Relaxed surfaces of MgOHBr (P63mc)

Miller indices refer to the conventional cell with roughly a = 3.5 Å, c = 11.0 Å. A slab's termination, or an adsorbate's site, needn't be the most stable one. Unless it was free, the lattice is the bulk crystal's, which may come from another functional.

A (10-10) slab (8 Br, 8 H, 8 Mg and 8 O atoms), relaxed in r2SCAN+rVV10 with the first 12 atoms held:
32
Lattice="3.4829 0 0 0 10.5935 0 0 0 26.385" pbc="T T F"
Mg 0 0.018 11.182
Br 0 3.5 11.182
Mg 1.741 5.315 12.187
Br 1.741 8.797 12.187
O 0 0.721 13.193
H 0 1.692 13.193
O 0 6.018 13.193
H 0 6.989 13.193
Mg 1.741 0.018 14.198
Br 1.741 3.5 14.198
Mg 0 5.315 15.203
Br 0 8.797 15.203
H 0 2.163 7.552
Br 1.741 4.586 7.628
O 0 1.251 7.864
Mg 1.741 0.475 8.385
Br 0 8.959 8.862
Mg 0 5.46 9.308
O 1.741 6.136 10.338
O 1.741 0.795 10.419
H 1.741 7.106 10.385
H 1.741 1.76 10.519
H 1.741 7.057 15.866
O 1.741 0.839 16.047
H 1.741 1.809 16
O 1.741 6.092 15.966
Mg 0 0.163 17.077
Br 0 3.662 17.523
Mg 1.741 5.772 18
O 0 6.548 18.521
H 0 7.46 18.833
Br 1.741 9.882 18.757

A (10-10) slab (8 Br, 8 H, 8 Mg and 8 O atoms), relaxed in r2SCAN+rVV10 with the first 12 atoms held:
32
Lattice="3.4829 0 0 0 10.5935 0 0 0 25.3796" pbc="T T F"
O 0 0.721 11.182
H 0 1.692 11.182
O 0 6.018 11.182
H 0 6.989 11.182
Mg 1.741 0.018 12.187
Br 1.741 3.5 12.187
Mg 0 5.315 13.193
Br 0 8.797 13.193
O 1.741 0.721 14.198
H 1.741 1.692 14.198
O 1.741 6.018 14.198
H 1.741 6.989 14.198
Br 0 7.859 6.038
Mg 0 6.042 7.54
H 1.741 1.602 7.973
O 1.741 0.807 8.511
O 1.741 6.289 8.505
H 1.741 7.264 8.551
Br 0 3.708 8.731
Mg 0 0.182 9.17
Br 1.741 8.862 10.096
Mg 1.741 5.287 10.241
Mg 0 10.584 15.139
Br 0 3.565 15.283
Mg 1.741 5.479 16.209
Br 1.741 9.005 16.649
H 0 1.968 16.829
O 0 0.993 16.874
O 0 6.104 16.868
H 0 6.899 17.407
Mg 1.741 0.745 17.839
Br 1.741 2.562 19.342

A (10-11) slab (8 Br, 8 H, 8 Mg and 8 O atoms), relaxed in r2SCAN+rVV10 with the first 12 atoms held:
32
Lattice="3.4829 0 0 1.7414 11.0145 0 0 0 25.9122" pbc="T T F"
O 1.741 10.056 11.234
Mg 1.741 3.735 11.525
H 1.741 10.99 11.5
Mg 3.483 9.104 12.008
Br 1.741 7.084 12.478
O 3.483 4.136 12.684
Br 1.741 1.439 12.962
H 3.483 5.07 12.95
O 3.483 9.23 14.135
Mg 3.483 2.909 14.426
H 3.483 10.164 14.401
Mg 1.741 8.278 14.909
Br 1.741 4.812 6.955
H 1.741 0.711 8.398
O 3.483 10.798 8.652
Mg 3.483 4.888 8.789
Mg 1.741 10.035 9.148
Br 3.483 7.899 9.393
Br 3.483 2.421 9.915
O 1.741 5.089 10.069
H 1.741 6.023 10.31
O 1.741 3.615 15.331
H 1.741 4.58 15.258
Br 3.483 6.387 15.769
Br 3.483 1.117 16.529
O 1.741 8.909 16.857
H 1.741 9.884 16.852
Mg 1.741 3.162 17.317
Mg 3.483 8.036 17.752
O 3.483 3.768 18.034
H 3.483 4.571 18.566
Br 1.741 7.04 19.357

A (21-30) slab (20 Br, 20 H, 20 Mg and 20 O atoms), relaxed in r2SCAN+rVV10 with the first 28 atoms held:
80
Lattice="9.2148 0 0 0 10.5935 0 0 0 25.7204" pbc="T T F"
Mg 1.316 0.018 10.96
Br 1.316 3.5 10.96
Mg 3.291 5.315 11.34
Br 3.291 8.797 11.34
O 5.266 0.721 11.72
H 5.266 1.692 11.72
O 5.266 6.018 11.72
H 5.266 6.989 11.72
Mg 7.24 0.018 12.1
Br 7.24 3.5 12.1
Mg 0 5.315 12.48
Br 0 8.797 12.48
O 1.975 0.721 12.86
H 1.975 1.692 12.86
O 1.975 6.018 12.86
H 1.975 6.989 12.86
Mg 3.949 0.018 13.24
Br 3.949 3.5 13.24
Mg 5.924 5.315 13.62
Br 5.924 8.797 13.62
O 7.898 0.721 14
H 7.898 1.692 14
O 7.898 6.018 14
H 7.898 6.989 14
Mg 0.658 0.018 14.38
Br 0.658 3.5 14.38
Mg 2.633 5.315 14.76
Br 2.633 8.797 14.76
Br 1.855 5.298 6.789
Br 4.002 9.546 7.269
H 0.149 2.02 7.475
O 0.265 1.1 7.738
Mg 1.941 0.169 7.893
Br 7.898 4.099 8.219
Mg 3.735 5.905 8.268
H 6.075 1.975 8.489
H 5.827 7.291 8.451
O 5.511 6.417 8.692
O 6.196 1.079 8.815
Br 0.577 8.807 8.759
Mg 8.005 0.419 8.869
Mg 0.625 5.423 9.193
Br 4.436 3.676 9.468
O 2.702 0.8 9.652
H 2.68 1.767 9.732
Mg 4.723 0.164 9.76
O 2.426 6.227 9.775
H 2.347 7.178 9.96
Br 6.637 8.941 10.04
Mg 6.541 5.458 10.112
O 8.527 6.091 10.667
H 8.521 7.06 10.732
O 8.659 0.788 10.774
H 8.684 1.755 10.867
O 4.505 6.085 14.947
H 4.48 7.052 14.853
H 4.643 1.763 14.989
O 4.637 0.795 15.054
Mg 6.623 0.161 15.609
Br 6.527 3.645 15.68
H 1.603 1.881 15.761
O 1.523 0.931 15.946
Mg 8.441 5.46 15.96
H 1.269 7.064 15.988
O 1.247 6.096 16.068
Br 8.728 8.973 16.252
Mg 3.325 0.127 16.527
Mg 5.159 5.715 16.852
O 6.968 6.376 16.905
O 7.653 1.12 17.028
Br 3.372 3.51 16.961
H 7.089 7.272 17.231
H 7.337 1.994 17.27
Mg 0.214 0.608 17.452
Br 5.266 9.396 17.502
Mg 2.008 5.466 17.827
O 3.684 6.397 17.982
H 3.801 7.317 18.245
Br 9.162 4.25 18.452
Br 2.094 0.001 18.931

A (20-21) slab (14 Br, 14 H, 14 Mg and 14 O atoms), relaxed in r2SCAN+rVV10 with the first 24 atoms held:
56
Lattice="3.4829 0 0 1.7414 21.4006 0 0 0 25.7609" pbc="T T F"
O 1.741 16.02 10.999
Mg 3.483 9.939 11.148
H 1.741 16.982 11.136
Mg 1.741 4.553 11.397
Br 3.483 13.386 11.639
O 1.741 21.264 11.745
H 3.483 0.825 11.882
Br 1.741 8.001 11.888
O 3.483 5.107 12.492
H 3.483 6.069 12.629
Mg 3.483 20.426 12.641
Mg 1.741 15.041 12.89
Br 1.741 2.473 13.132
O 3.483 10.351 13.238
H 3.483 11.313 13.375
Br 1.741 18.488 13.381
O 3.483 15.595 13.985
Mg 1.741 9.514 14.135
H 3.483 16.557 14.122
Mg 3.483 4.128 14.383
Br 1.741 12.961 14.625
O 3.483 20.839 14.731
H 1.741 0.4 14.868
Br 3.483 7.576 14.874
Br 1.741 5.127 6.705
H 3.483 12.569 7.837
O 3.483 11.633 8.066
Br 1.741 14.838 8.144
Mg 3.483 5.353 8.532
Mg 1.741 10.786 8.455
Br 3.483 8.663 8.673
H 1.741 1.128 8.765
O 1.741 0.223 9.094
Mg 1.741 20.957 9.698
O 1.741 5.73 9.763
Br 3.483 3.053 9.92
H 1.741 6.68 9.941
Mg 3.483 15.522 9.91
Br 3.483 18.81 10.173
O 1.741 10.827 10.536
H 1.741 11.771 10.754
O 1.741 4.783 15.277
H 1.741 5.75 15.32
Mg 1.741 19.951 15.546
Mg 3.483 14.824 15.829
O 1.741 10.055 16.108
H 1.741 11.026 16.073
Br 3.483 2.149 16.479
O 1.741 15.32 16.617
Mg 3.483 9.107 16.95
Br 3.483 18.672 16.99
H 1.741 16.132 17.137
Mg 1.741 4.143 17.23
O 3.483 4.851 17.876
H 3.483 5.693 18.342
Br 1.741 8.14 18.565
